Relaxed structures from a DFT study of a Si vacancy near the interface of pseudomorphic Si0.75Ge0.25 on Si(001)

They can include metastable forms and reference structures, such as a clean host or a free molecule. Learned potentials proposed many of the starting structures, and made any amorphous part.

A periodic cell (Ge30Si209, charge -3, net moment 1 μB), relaxed in r2SCAN:
239
Lattice="12.174 0 0 0 12.174 0 0 0 32.9198" pbc="T T T"
Si 7.915 0.598 0.685
Si 11.563 1.855 0.69
Si 3.038 3.032 0.709
Si 6.68 4.287 0.687
Ge 10.344 5.475 0.712
Si 1.829 6.685 0.706
Si 5.47 7.925 0.705
Ge 9.121 9.134 0.71
Ge 0.627 10.308 0.688
Si 4.268 11.565 0.714
Ge 0.013 0.026 2.088
Si 3.659 1.215 2.081
Ge 7.31 2.443 2.083
Si 10.969 3.633 2.106
Si 2.406 4.85 2.061
Si 6.106 6.108 2.055
Si 9.749 7.31 2.121
Si 1.229 8.479 2.109
Si 4.856 9.738 2.089
Si 8.473 10.978 2.088
Ge 4.248 5.497 3.44
Si 7.91 6.711 3.44
Si 1.864 0.61 3.469
Si 5.469 1.798 3.463
Si 9.164 3.031 3.479
Si 0.603 4.276 3.462
Si 11.579 7.894 3.479
Si 3.039 9.136 3.469
Si 6.671 10.353 3.464
Ge 10.306 11.568 3.5
Si 6.088 0.003 4.843
Si 3.611 7.319 4.846
Si 7.296 8.517 4.795
Si 10.973 9.709 4.834
Si 2.465 10.974 4.829
Si 9.721 1.245 4.897
Ge 1.21 2.435 4.872
Ge 4.869 3.626 4.881
Ge 8.532 4.879 4.858
Si 0.003 6.077 4.861
Si 7.888 0.64 6.229
Si 1.822 6.684 6.232
Ge 5.48 7.885 6.213
Ge 9.135 9.08 6.211
Ge 0.62 10.368 6.231
Si 4.261 11.616 6.208
Si 11.535 1.827 6.277
Si 3.03 3.05 6.291
Si 6.707 4.254 6.271
Si 10.381 5.466 6.26
Si 3.656 1.226 7.627
Si 7.304 2.439 7.627
Si 10.959 3.651 7.647
Si 2.429 4.879 7.632
Si 6.081 6.053 7.634
Si 9.721 7.249 7.631
Si 1.209 8.499 7.594
Ge 4.881 9.786 7.61
Ge 8.538 10.976 7.624
Si 12.173 0.029 7.652
Si 1.834 0.631 9
Si 5.477 1.855 8.988
Si 9.127 3.031 9.005
Si 0.614 4.268 9.012
Si 4.262 5.447 8.998
Si 7.903 6.65 8.988
Ge 11.555 7.915 9.016
Ge 3.005 9.144 9.014
Si 6.71 10.355 9.013
Si 10.375 11.576 9.035
Ge 6.115 0.029 10.389
Si 9.73 1.213 10.38
Si 1.255 2.454 10.371
Si 4.87 3.646 10.392
Si 8.487 4.842 10.367
Si 0.025 6.075 10.399
Ge 3.659 7.268 10.424
Ge 7.313 8.505 10.392
Si 10.952 9.763 10.425
Si 2.378 10.989 10.388
Si 7.947 0.631 11.801
Ge 11.59 1.798 11.755
Si 3.05 3.055 11.771
Si 6.69 4.255 11.768
Ge 10.319 5.509 11.753
Si 1.808 6.673 11.809
Si 5.498 7.874 11.813
Si 9.137 9.162 11.795
Si 0.609 10.342 11.784
Ge 4.221 11.581 11.781
Si 7.321 2.454 13.149
Si 1.238 8.523 13.142
Si 3.614 1.245 13.168
Ge 10.954 3.655 13.192
Si 2.45 4.859 13.164
Si 6.096 6.059 13.173
Si 9.699 7.34 13.16
Ge 4.881 9.714 13.202
Si 8.527 10.977 13.167
Si 0.013 12.139 13.175
Si 1.831 0.571 14.536
Si 0.648 4.251 14.534
Si 4.263 5.481 14.543
Si 7.903 6.705 14.545
Ge 11.555 7.945 14.533
Si 10.354 11.564 14.528
Ge 5.477 1.832 14.556
Si 9.092 3.079 14.561
Si 3.022 9.104 14.57
Si 6.736 10.355 14.571
Ge 9.723 1.226 15.932
Ge 1.226 2.412 15.94
Si 4.87 3.69 15.949
Si 8.53 4.902 15.931
Ge 0.027 6.059 15.94
Si 3.65 7.29 15.929
Si 7.326 8.526 15.931
Si 10.941 9.785 15.933
Si 2.416 10.934 15.922
Si 6.087 12.146 15.951
Si 7.892 0.579 17.331
Si 3.063 3.073 17.326
Si 6.709 4.287 17.296
Si 10.329 5.521 17.327
Si 1.837 6.753 17.332
Si 5.484 7.919 17.279
Si 9.163 9.084 17.308
Si 0.606 10.31 17.302
Si 4.24 11.545 17.288
Si 11.557 1.828 17.352
Si 3.647 1.214 18.651
Si 7.311 2.441 18.653
Si 10.966 3.69 18.67
Si 2.426 4.908 18.671
Si 6.152 6.123 18.668
Si 10.038 7.402 18.728
Si 0.929 8.435 18.714
Si 4.802 9.71 18.664
Si 8.531 10.912 18.663
Si 12.155 12.136 18.663
Si 1.802 0.63 20.011
Si 5.479 1.826 20.009
Si 9.149 3.023 20.019
Si 4.284 5.51 20.005
Si 8.063 6.742 19.958
Si 2.892 9.094 19.953
Si 6.673 10.315 20
Si 0.565 4.423 20.057
Si 10.386 11.403 20.055
Si 9.762 1.146 21.34
Si 1.19 2.505 21.337
Si 12.068 6.393 21.288
Si 11.05 9.432 21.288
Si 4.87 3.667 21.359
Si 8.552 4.888 21.354
Si 3.614 7.327 21.357
Si 7.335 8.503 21.362
Si 2.401 10.943 21.352
Si 6.087 12.159 21.356
Si 7.923 0.593 22.711
Si 11.564 1.825 22.708
Si 3.03 3.059 22.708
Si 6.712 4.272 22.703
Si 10.39 5.509 22.7
Si 1.77 6.701 22.696
Si 5.474 7.914 22.694
Si 9.179 9.127 22.701
Si 0.561 10.317 22.695
Si 4.244 11.555 22.7
Si 3.643 1.219 24.058
Si 7.311 2.433 24.06
Si 10.951 3.662 24.06
Si 2.42 4.888 24.064
Si 6.079 6.09 24.069
Si 9.724 7.298 24.082
Si 1.227 8.529 24.08
Si 4.873 9.737 24.068
Si 8.532 10.939 24.07
Si 0.001 12.162 24.059
Si 1.821 0.609 25.427
Si 5.477 1.825 25.417
Si 9.133 3.042 25.429
Si 0.604 4.26 25.429
Si 4.252 5.477 25.427
Si 7.904 6.694 25.44
Si 11.563 7.913 25.43
Si 3.049 9.133 25.437
Si 6.699 10.347 25.43
Si 10.351 11.569 25.431
Si 6.083 0.001 26.789
Si 9.738 1.218 26.797
Si 1.217 2.437 26.793
Si 4.869 3.649 26.787
Si 8.513 4.862 26.795
Si 12.17 6.087 26.794
Si 3.654 7.304 26.794
Si 7.3 8.521 26.798
Si 10.957 9.74 26.794
Si 2.439 10.962 26.794
Si 7.908 0.608 28.155
Si 11.567 1.83 28.158
Si 3.045 3.045 28.155
Si 6.69 4.252 28.159
Si 10.343 5.473 28.154
Si 1.826 6.697 28.154
Si 5.477 7.91 28.158
Si 9.13 9.133 28.157
Si 0.611 10.35 28.154
Si 4.26 11.571 28.16
Si 0.004 0.002 29.518
Si 3.652 1.223 29.525
Si 7.298 2.428 29.525
Si 10.955 3.653 29.527
Si 2.438 4.873 29.517
Si 6.079 6.08 29.519
Si 9.732 7.3 29.514
Si 1.221 8.525 29.518
Si 4.87 9.737 29.515
Si 8.518 10.958 29.521
Si 1.827 0.61 30.887
Si 5.474 1.826 30.896
Si 9.125 3.038 30.885
Si 0.616 4.264 30.882
Si 4.256 5.479 30.892
Si 7.903 6.695 30.876
Si 11.563 7.907 30.869
Si 3.051 9.126 30.882
Si 6.69 10.349 30.882
Si 10.35 11.574 30.877
Si 1.219 2.438 32.249
Si 8.495 4.865 32.233
Si 0.019 6.096 32.239
Si 7.274 8.514 32.237
Si 10.952 9.735 32.212
Si 2.471 10.961 32.236
Si 9.743 1.217 32.254
Si 4.857 3.653 32.26
Si 3.649 7.304 32.262
Si 6.086 12.169 32.255

A periodic cell (Ge30Si209, charge -2), relaxed in r2SCAN:
239
Lattice="12.174 0 0 0 12.174 0 0 0 32.9198" pbc="T T T"
Si 7.928 0.603 0.681
Si 11.578 1.857 0.685
Si 3.051 3.038 0.703
Si 6.693 4.292 0.683
Ge 10.356 5.48 0.709
Si 1.844 6.69 0.701
Si 5.485 7.933 0.698
Ge 9.135 9.14 0.708
Ge 0.644 10.314 0.682
Si 4.283 11.571 0.706
Ge 0.018 0.026 2.085
Si 3.664 1.218 2.078
Ge 7.314 2.445 2.081
Si 10.973 3.634 2.103
Si 2.412 4.853 2.059
Si 6.111 6.112 2.052
Si 9.755 7.311 2.119
Si 1.235 8.482 2.105
Si 4.863 9.742 2.084
Si 8.478 10.98 2.087
Ge 4.252 5.498 3.441
Si 7.913 6.71 3.441
Si 1.865 0.612 3.47
Si 5.471 1.798 3.465
Si 9.164 3.03 3.481
Si 0.604 4.277 3.463
Si 11.583 7.896 3.479
Si 3.043 9.137 3.468
Si 6.673 10.353 3.465
Ge 10.309 11.568 3.5
Si 6.083 0.001 4.847
Si 3.606 7.317 4.848
Si 7.288 8.512 4.8
Si 10.966 9.707 4.838
Si 2.46 10.972 4.831
Si 9.714 1.241 4.902
Ge 1.202 2.434 4.877
Ge 4.863 3.624 4.885
Ge 8.525 4.875 4.864
Si 12.171 6.076 4.865
Si 7.879 0.636 6.238
Si 1.814 6.68 6.237
Ge 5.47 7.878 6.22
Ge 9.125 9.076 6.217
Ge 0.612 10.364 6.234
Si 4.253 11.611 6.213
Si 11.524 1.825 6.285
Si 3.02 3.047 6.296
Si 6.697 4.247 6.278
Si 10.371 5.463 6.267
Si 3.639 1.219 7.634
Si 7.286 2.431 7.641
Si 2.412 4.872 7.641
Si 6.06 6.043 7.648
Si 9.702 7.243 7.641
Si 1.192 8.493 7.599
Ge 4.864 9.778 7.616
Ge 8.519 10.967 7.634
Si 12.157 0.022 7.658
Si 10.938 3.647 7.66
Si 1.816 0.622 9.009
Si 5.455 1.842 9.003
Si 9.102 3.028 9.025
Si 0.595 4.261 9.024
Si 4.238 5.432 9.018
Si 7.879 6.643 9.004
Ge 11.536 7.909 9.023
Ge 2.986 9.135 9.021
Si 6.687 10.344 9.026
Si 10.357 11.567 9.041
Ge 6.08 0.01 10.405
Si 9.708 1.201 10.389
Si 1.231 2.443 10.383
Si 4.835 3.623 10.416
Si 8.449 4.838 10.393
Si 12.17 6.068 10.412
Ge 3.629 7.259 10.435
Ge 7.279 8.494 10.414
Si 10.927 9.753 10.435
Si 2.35 10.975 10.398
Si 7.919 0.615 11.804
Ge 11.568 1.785 11.767
Si 3.015 3.022 11.805
Si 6.64 4.253 11.799
Ge 10.288 5.504 11.768
Si 1.778 6.665 11.823
Si 5.455 7.867 11.838
Si 9.109 9.15 11.807
Si 0.581 10.327 11.798
Ge 4.184 11.557 11.803
Si 3.556 1.195 13.213
Si 7.284 2.434 13.15
Ge 10.928 3.645 13.197
Si 2.422 4.85 13.173
Si 6.026 6.059 13.218
Si 9.666 7.333 13.181
Si 1.198 8.509 13.167
Ge 4.816 9.692 13.243
Si 8.49 10.963 13.177
Si 12.155 12.122 13.189
Si 0.625 4.242 14.534
Si 10.321 11.549 14.531
Si 1.774 0.496 14.608
Ge 5.44 1.807 14.557
Si 9.059 3.061 14.553
Si 4.18 5.498 14.613
Si 7.857 6.7 14.557
Ge 11.519 7.933 14.564
Si 2.952 9.078 14.636
Si 6.688 10.346 14.576
Ge 9.69 1.213 15.927
Ge 1.208 2.403 15.93
Si 4.847 3.671 15.939
Si 8.492 4.881 15.919
Si 7.244 8.515 15.939
Ge 0.023 6.042 15.956
Si 10.905 9.786 15.955
Si 6.027 12.123 15.962
Si 3.493 7.282 16.059
Si 2.288 10.837 16.056
Si 7.848 0.576 17.318
Si 11.537 1.835 17.324
Si 3.065 3.033 17.31
Si 6.682 4.277 17.285
Si 10.305 5.489 17.287
Si 5.404 7.91 17.3
Si 9.092 9.105 17.276
Si 4.181 11.498 17.311
Si 1.648 6.787 17.546
Si 0.46 10.156 17.512
Si 7.301 2.445 18.644
Si 2.463 4.87 18.64
Si 6.162 6.127 18.649
Si 10.037 7.412 18.619
Si 12.133 12.162 18.64
Si 3.642 1.191 18.652
Si 10.972 3.685 18.652
Si 4.689 9.667 18.707
Si 8.477 10.923 18.66
Si 0.312 8.221 19.332
Si 8.091 6.769 19.926
Si 1.808 0.584 20.005
Si 5.479 1.824 20.002
Si 9.145 3.062 19.995
Si 0.652 4.278 20.016
Si 4.308 5.508 19.998
Si 2.749 9.027 20.024
Si 6.615 10.312 19.994
Si 10.329 11.561 20.02
Si 0.153 6.294 21.128
Si 11.174 9.662 21.132
Si 1.241 2.433 21.35
Si 4.907 3.674 21.35
Si 8.592 4.93 21.319
Si 7.383 8.53 21.329
Si 9.752 1.234 21.352
Si 3.694 7.335 21.366
Si 2.462 10.942 21.368
Si 6.108 12.172 21.354
Si 10.492 5.586 22.565
Si 9.296 9.142 22.574
Si 7.942 0.616 22.706
Si 11.591 1.843 22.708
Si 3.075 3.057 22.706
Si 6.759 4.291 22.685
Si 1.871 6.69 22.696
Si 5.551 7.922 22.69
Si 0.616 10.381 22.696
Si 4.287 11.578 22.711
Si 11.014 3.732 23.993
Si 9.808 7.331 24
Si 1.256 8.539 24.037
Si 8.611 10.937 24.001
Si 0.028 0.019 24.073
Si 3.689 1.234 24.069
Si 7.346 2.458 24.053
Si 2.469 4.881 24.07
Si 6.134 6.1 24.061
Si 4.923 9.746 24.053
Si 1.858 0.629 25.427
Si 5.519 1.848 25.42
Si 9.191 3.088 25.381
Si 0.641 4.277 25.419
Si 4.303 5.488 25.42
Si 7.981 6.714 25.388
Si 11.607 7.931 25.404
Si 3.081 9.142 25.406
Si 6.769 10.352 25.385
Si 10.38 11.582 25.423
Si 6.139 0.005 26.759
Si 9.775 1.252 26.764
Si 1.245 2.453 26.788
Si 4.906 3.667 26.788
Si 8.563 4.888 26.768
Si 0.03 6.105 26.779
Si 3.686 7.318 26.775
Si 7.354 8.53 26.763
Si 10.992 9.75 26.778
Si 2.473 10.968 26.775
Si 7.947 0.633 28.133
Si 11.595 1.841 28.148
Si 3.075 3.061 28.147
Si 6.734 4.276 28.14
Si 10.379 5.488 28.144
Si 1.859 6.71 28.141
Si 5.519 7.923 28.127
Si 9.165 9.144 28.143
Si 0.645 10.359 28.14
Si 4.303 11.576 28.131
Si 0.03 0.009 29.505
Si 3.683 1.227 29.504
Si 7.326 2.446 29.509
Si 10.98 3.663 29.518
Si 2.462 4.885 29.51
Si 6.109 6.097 29.503
Si 9.759 7.311 29.506
Si 1.247 8.534 29.508
Si 4.905 9.745 29.493
Si 8.55 10.976 29.501
Si 1.854 0.616 30.872
Si 5.498 1.838 30.881
Si 9.148 3.048 30.878
Si 0.638 4.273 30.876
Si 4.282 5.491 30.879
Si 7.927 6.706 30.868
Si 11.588 7.916 30.862
Si 3.081 9.135 30.867
Si 6.718 10.362 30.866
Si 10.375 11.581 30.868
Si 6.103 0.005 32.244
Si 9.759 1.223 32.248
Si 1.237 2.441 32.241
Si 4.873 3.661 32.25
Si 8.51 4.873 32.227
Si 0.034 6.103 32.235
Si 7.293 8.525 32.228
Si 10.969 9.741 32.209
Si 2.491 10.966 32.225
Si 3.668 7.312 32.253

A periodic cell (Ge30Si209, charge -2), relaxed in r2SCAN:
239
Lattice="12.174 0 0 0 12.174 0 0 0 32.9198" pbc="T T T"
Si 7.901 0.594 0.679
Si 11.548 1.851 0.685
Si 3.024 3.028 0.703
Si 6.665 4.281 0.68
Ge 10.328 5.471 0.705
Si 1.815 6.68 0.702
Si 5.454 7.918 0.697
Ge 9.106 9.129 0.704
Ge 0.615 10.305 0.684
Si 4.256 11.56 0.707
Ge 0.007 0.025 2.085
Si 3.654 1.214 2.078
Ge 7.304 2.441 2.079
Si 10.962 3.632 2.103
Si 2.401 4.849 2.06
Si 6.099 6.105 2.052
Si 9.745 7.308 2.116
Si 1.225 8.479 2.106
Si 4.851 9.736 2.083
Si 8.468 10.976 2.084
Ge 4.246 5.497 3.443
Si 7.907 6.709 3.438
Si 1.861 0.611 3.471
Si 5.466 1.797 3.464
Si 9.16 3.029 3.479
Si 0.6 4.275 3.463
Si 11.577 7.895 3.478
Si 3.037 9.137 3.469
Si 6.668 10.352 3.462
Ge 10.305 11.567 3.499
Si 6.093 0.005 4.846
Si 3.619 7.325 4.85
Si 7.301 8.519 4.797
Si 10.979 9.712 4.838
Si 2.471 10.978 4.834
Si 9.727 1.245 4.901
Ge 1.216 2.438 4.878
Ge 4.874 3.629 4.884
Ge 8.537 4.881 4.859
Si 0.011 6.081 4.864
Si 7.896 0.643 6.235
Si 1.832 6.689 6.238
Ge 5.489 7.894 6.22
Ge 9.142 9.084 6.215
Ge 0.628 10.37 6.238
Si 4.27 11.62 6.216
Si 11.544 1.827 6.284
Si 3.039 3.055 6.298
Si 6.714 4.257 6.274
Si 10.39 5.469 6.261
Si 3.672 1.234 7.639
Si 7.319 2.446 7.635
Si 2.447 4.888 7.642
Si 6.096 6.061 7.64
Si 9.739 7.255 7.634
Si 1.229 8.506 7.605
Ge 4.901 9.798 7.624
Ge 8.554 10.982 7.632
Si 0.018 0.033 7.665
Si 10.972 3.657 7.653
Si 1.857 0.634 9.018
Si 5.497 1.866 9.003
Si 9.142 3.039 9.016
Si 0.631 4.276 9.018
Si 4.284 5.457 9.013
Si 7.922 6.658 8.994
Ge 11.573 7.922 9.023
Ge 3.03 9.15 9.029
Si 6.732 10.371 9.033
Si 10.393 11.581 9.046
Ge 6.147 0.05 10.414
Si 9.752 1.223 10.392
Si 1.275 2.467 10.379
Si 4.901 3.661 10.409
Si 8.514 4.857 10.378
Si 0.048 6.085 10.41
Ge 3.693 7.279 10.445
Ge 7.343 8.514 10.402
Si 10.979 9.77 10.437
Si 2.416 10.994 10.412
Si 7.98 0.662 11.835
Ge 11.611 1.811 11.764
Si 3.074 3.068 11.774
Si 6.725 4.277 11.792
Ge 10.344 5.524 11.767
Si 1.835 6.683 11.82
Si 5.54 7.881 11.838
Si 9.165 9.169 11.809
Si 0.639 10.348 11.798
Ge 4.268 11.58 11.813
Si 3.646 1.262 13.171
Si 7.376 2.501 13.194
Ge 10.982 3.671 13.204
Si 2.484 4.873 13.173
Si 6.156 6.08 13.215
Si 9.736 7.354 13.184
Si 1.268 8.531 13.163
Ge 4.949 9.713 13.247
Si 8.553 10.986 13.178
Si 0.037 12.151 13.179
Si 1.859 0.587 14.531
Si 0.677 4.265 14.536
Si 10.376 11.574 14.526
Ge 5.51 1.854 14.556
Si 9.145 3.154 14.632
Si 4.305 5.49 14.55
Si 7.969 6.729 14.611
Ge 11.587 7.959 14.562
Si 3.065 9.108 14.582
Si 6.816 10.338 14.639
Ge 9.737 1.236 15.922
Ge 1.255 2.426 15.934
Si 3.725 7.301 15.941
Si 10.944 9.805 15.949
Si 2.45 10.951 15.912
Si 6.107 12.162 15.94
Si 4.927 3.71 15.96
Ge 0.054 6.058 15.958
Si 8.653 4.998 16.066
Si 7.475 8.534 16.054
Si 7.889 0.615 17.314
Si 11.573 1.824 17.324
Si 3.105 3.073 17.314
Si 6.764 4.331 17.319
Si 1.898 6.731 17.303
Si 5.56 7.925 17.299
Si 0.626 10.339 17.267
Si 4.265 11.553 17.277
Si 10.468 5.677 17.54
Si 9.344 9.055 17.506
Si 3.656 1.209 18.642
Si 10.983 3.665 18.649
Si 0.926 8.425 18.618
Si 4.792 9.705 18.645
Si 8.495 10.946 18.631
Si 12.147 12.144 18.645
Si 7.314 2.462 18.653
Si 2.476 4.895 18.667
Si 6.257 6.163 18.712
Si 10.65 7.61 19.321
Si 2.867 9.065 19.926
Si 1.805 0.59 19.987
Si 5.477 1.826 20.002
Si 9.139 3.067 20.013
Si 0.619 4.264 20.022
Si 4.336 5.51 19.998
Si 8.201 6.803 20.019
Si 6.649 10.315 19.993
Si 10.299 11.548 20.012
Si 11.952 6.166 21.131
Si 10.803 9.532 21.123
Si 1.199 2.415 21.349
Si 3.568 7.298 21.327
Si 2.363 10.901 21.318
Si 6.052 12.15 21.346
Si 9.709 1.216 21.352
Si 4.849 3.652 21.356
Si 8.49 4.889 21.368
Si 7.257 8.49 21.366
Si 1.656 6.685 22.571
Si 0.463 10.24 22.563
Si 7.878 0.593 22.709
Si 11.536 1.807 22.707
Si 3.011 3.034 22.704
Si 6.669 4.249 22.712
Si 10.337 5.446 22.695
Si 5.401 7.903 22.69
Si 9.084 9.134 22.692
Si 4.198 11.536 22.682
Si 2.343 4.89 23.996
Si 9.698 7.287 24.036
Si 1.146 8.495 23.998
Si 12.113 12.093 23.991
Si 3.609 1.193 24.051
Si 7.266 2.417 24.069
Si 10.925 3.633 24.071
Si 6.032 6.081 24.054
Si 4.821 9.727 24.059
Si 8.486 10.942 24.071
Si 1.764 0.563 25.378
Si 5.435 1.802 25.419
Si 9.096 3.023 25.427
Si 0.575 4.246 25.418
Si 4.184 5.473 25.382
Si 7.874 6.684 25.407
Si 11.52 7.896 25.403
Si 2.974 9.112 25.385
Si 6.651 10.335 25.42
Si 10.314 11.551 25.42
Si 9.71 1.202 26.79
Si 1.181 2.404 26.759
Si 4.814 3.645 26.756
Si 8.48 4.857 26.776
Si 12.136 6.077 26.777
Si 3.602 7.296 26.759
Si 7.27 8.507 26.777
Si 10.924 9.722 26.778
Si 2.39 10.937 26.765
Si 6.048 12.157 26.788
Si 7.878 0.593 28.147
Si 11.539 1.818 28.146
Si 3.006 3.02 28.131
Si 6.646 4.247 28.129
Si 10.31 5.465 28.14
Si 1.791 6.687 28.139
Si 5.437 7.897 28.126
Si 9.097 9.12 28.143
Si 0.576 10.336 28.142
Si 4.217 11.548 28.14
Si 3.624 1.206 29.508
Si 7.268 2.425 29.503
Si 10.931 3.646 29.513
Si 2.406 4.856 29.496
Si 6.046 6.074 29.497
Si 9.707 7.292 29.504
Si 1.195 8.514 29.508
Si 4.842 9.722 29.496
Si 8.495 10.947 29.513
Si 12.154 12.166 29.507
Si 1.804 0.601 30.878
Si 5.45 1.816 30.88
Si 9.098 3.033 30.869
Si 0.591 4.257 30.873
Si 4.228 5.466 30.874
Si 7.874 6.687 30.861
Si 11.539 7.9 30.861
Si 3.029 9.115 30.872
Si 6.664 10.338 30.868
Si 10.328 11.565 30.87
Si 9.724 1.215 32.245
Si 1.203 2.432 32.242
Si 4.84 3.646 32.248
Si 8.477 4.861 32.222
Si 0.003 6.092 32.233
Si 7.256 8.507 32.228
Si 10.937 9.73 32.21
Si 2.457 10.954 32.229
Si 6.07 12.163 32.244
Si 3.632 7.294 32.251

A periodic cell (Ge30Si209, charge -2), relaxed in r2SCAN:
239
Lattice="12.174 0 0 0 12.174 0 0 0 32.9198" pbc="T T T"
Si 7.909 0.609 0.678
Si 11.556 1.865 0.684
Si 3.034 3.041 0.705
Si 6.678 4.297 0.683
Ge 10.341 5.484 0.708
Si 1.828 6.694 0.703
Si 5.469 7.938 0.696
Ge 9.119 9.146 0.703
Ge 0.624 10.32 0.682
Si 4.265 11.575 0.706
Ge 0.008 0.034 2.084
Si 3.657 1.222 2.079
Ge 7.308 2.45 2.081
Si 10.966 3.64 2.105
Si 2.405 4.857 2.061
Si 6.106 6.117 2.052
Si 9.749 7.317 2.116
Si 1.228 8.488 2.104
Si 4.855 9.746 2.084
Si 8.47 10.986 2.083
Ge 4.251 5.495 3.441
Si 7.913 6.71 3.44
Si 1.863 0.608 3.469
Si 5.47 1.796 3.464
Si 9.163 3.028 3.481
Si 0.604 4.273 3.464
Si 11.581 7.893 3.478
Si 3.041 9.133 3.468
Si 6.671 10.351 3.463
Ge 10.306 11.567 3.498
Si 3.613 7.314 4.849
Si 7.296 8.512 4.8
Si 10.974 9.706 4.836
Si 2.467 10.97 4.832
Si 6.09 12.173 4.847
Si 9.723 1.239 4.902
Ge 1.213 2.43 4.878
Ge 4.872 3.622 4.885
Ge 8.534 4.874 4.862
Si 0.006 6.073 4.864
Si 7.892 0.628 6.236
Si 1.827 6.668 6.239
Ge 5.483 7.87 6.219
Ge 9.139 9.068 6.215
Ge 0.624 10.353 6.235
Si 4.266 11.601 6.214
Si 11.542 1.811 6.284
Si 3.036 3.035 6.298
Si 6.712 4.239 6.277
Si 10.387 5.451 6.265
Si 3.664 1.208 7.639
Si 7.31 2.423 7.64
Si 2.434 4.859 7.644
Si 6.084 6.035 7.645
Si 9.727 7.234 7.635
Si 1.214 8.482 7.6
Ge 4.886 9.769 7.617
Ge 8.544 10.961 7.631
Si 0.009 0.01 7.661
Si 10.966 3.633 7.657
Si 1.846 0.602 9.017
Si 5.487 1.828 9.006
Si 9.137 3.004 9.02
Si 0.622 4.237 9.028
Si 4.267 5.418 9.016
Si 7.911 6.626 8.995
Ge 11.563 7.89 9.023
Ge 3.013 9.118 9.023
Si 6.718 10.331 9.021
Si 10.386 11.551 9.043
Si 9.746 1.182 10.397
Si 1.261 2.419 10.394
Si 4.871 3.612 10.415
Si 8.498 4.818 10.377
Si 0.032 6.048 10.41
Ge 3.665 7.242 10.436
Ge 7.323 8.479 10.401
Si 10.962 9.735 10.434
Si 2.394 10.956 10.408
Ge 6.13 12.172 10.406
Si 7.97 0.584 11.819
Ge 11.602 1.754 11.788
Si 3.053 3.005 11.803
Si 6.702 4.223 11.777
Ge 10.331 5.474 11.767
Si 1.816 6.637 11.823
Si 5.508 7.845 11.822
Si 9.15 9.124 11.807
Si 0.619 10.305 11.799
Ge 4.244 11.538 11.804
Si 7.335 2.414 13.147
Si 3.616 1.183 13.204
Ge 10.967 3.623 13.212
Si 2.453 4.823 13.184
Si 6.11 6.031 13.18
Si 9.716 7.304 13.176
Si 1.247 8.487 13.16
Ge 4.912 9.674 13.236
Si 8.553 10.926 13.197
Si 0.019 12.083 13.211
Si 4.28 5.441 14.547
Si 1.831 0.496 14.588
Ge 5.498 1.784 14.555
Si 9.1 3.026 14.566
Si 0.655 4.218 14.568
Si 7.919 6.667 14.557
Ge 11.57 7.898 14.559
Si 3.033 9.071 14.582
Si 6.778 10.297 14.619
Si 10.374 11.485 14.582
Ge 9.731 1.171 15.938
Si 4.884 3.64 15.939
Si 8.522 4.85 15.925
Si 3.677 7.261 15.92
Ge 1.232 2.362 15.955
Ge 0.033 6.029 15.986
Si 7.391 8.463 15.997
Si 10.972 9.699 16.014
Si 2.41 10.848 15.996
Si 6.107 12.108 15.96
Si 7.91 0.533 17.347
Si 3.086 3.022 17.314
Si 6.705 4.242 17.297
Si 10.314 5.418 17.329
Si 1.897 6.687 17.338
Si 5.499 7.89 17.281
Si 4.261 11.521 17.296
Si 11.564 1.752 17.354
Si 9.233 8.982 17.435
Si 0.616 10.182 17.436
Si 3.661 1.189 18.655
Si 7.318 2.405 18.662
Si 10.978 3.608 18.663
Si 2.426 4.835 18.657
Si 6.082 6.071 18.656
Si 4.886 9.714 18.655
Si 8.571 10.873 18.695
Si 0.008 12.087 18.694
Si 9.938 7.154 18.882
Si 1.15 8.3 18.883
Si 1.801 0.68 20.02
Si 5.478 1.824 20.016
Si 9.147 3.002 20.023
Si 0.506 4.551 19.994
Si 4.24 5.499 20.011
Si 7.92 6.658 19.995
Si 3.046 9.143 20
Si 6.71 10.318 20.023
Si 10.409 11.384 20.082
Si 11.868 6.997 20.689
Si 1.154 2.604 21.295
Si 9.766 1.138 21.357
Si 4.853 3.67 21.36
Si 8.518 4.855 21.379
Si 3.645 7.342 21.385
Si 7.332 8.497 21.378
Si 11.059 9.443 21.387
Si 2.414 10.991 21.361
Si 6.091 12.167 21.366
Si 10.42 5.702 22.489
Si 1.627 6.841 22.494
Si 7.915 0.62 22.721
Si 11.557 1.902 22.688
Si 2.987 3.113 22.687
Si 6.678 4.274 22.718
Si 5.484 7.932 22.721
Si 9.149 9.155 22.737
Si 0.58 10.386 22.726
Si 4.243 11.596 22.714
Si 10.949 3.818 23.93
Si 2.331 5.011 23.934
Si 3.624 1.275 24.048
Si 12.167 0.069 24.052
Si 7.297 2.458 24.068
Si 6.072 6.107 24.078
Si 9.71 7.31 24.064
Si 1.227 8.563 24.059
Si 4.862 9.767 24.075
Si 8.513 10.978 24.082
Si 1.813 0.655 25.424
Si 5.457 1.862 25.416
Si 9.153 3.129 25.358
Si 0.582 4.328 25.363
Si 4.183 5.53 25.36
Si 7.898 6.719 25.439
Si 11.552 7.949 25.403
Si 3.033 9.165 25.434
Si 6.684 10.38 25.438
Si 10.346 11.615 25.42
Si 4.825 3.705 26.746
Si 6.065 0.038 26.787
Si 9.739 1.29 26.75
Si 1.198 2.502 26.752
Si 8.507 4.893 26.785
Si 12.158 6.126 26.771
Si 3.639 7.334 26.78
Si 7.292 8.549 26.793
Si 10.951 9.774 26.775
Si 2.427 10.999 26.785
Si 7.907 0.659 28.122
Si 11.56 1.874 28.132
Si 3.024 3.083 28.132
Si 6.663 4.288 28.126
Si 10.337 5.505 28.141
Si 1.812 6.725 28.141
Si 5.465 7.933 28.147
Si 9.125 9.166 28.143
Si 0.601 10.38 28.142
Si 4.247 11.6 28.157
Si 12.169 0.038 29.496
Si 3.636 1.258 29.509
Si 7.278 2.465 29.501
Si 10.947 3.684 29.515
Si 2.426 4.902 29.508
Si 6.071 6.106 29.507
Si 9.727 7.33 29.503
Si 1.212 8.552 29.507
Si 4.86 9.761 29.505
Si 8.514 11.001 29.496
Si 1.817 0.634 30.875
Si 5.463 1.849 30.882
Si 9.111 3.063 30.867
Si 0.608 4.285 30.876
Si 4.25 5.498 30.882
Si 7.898 6.716 30.865
Si 11.558 7.929 30.861
Si 3.045 9.145 30.875
Si 6.688 10.375 30.863
Si 10.345 11.6 30.861
Si 6.078 0.015 32.243
Si 9.732 1.239 32.242
Si 1.212 2.456 32.245
Si 8.491 4.885 32.226
Si 0.014 6.116 32.235
Si 7.272 8.537 32.224
Si 10.947 9.758 32.204
Si 2.464 10.981 32.227
Si 4.851 3.671 32.254
Si 3.645 7.321 32.255
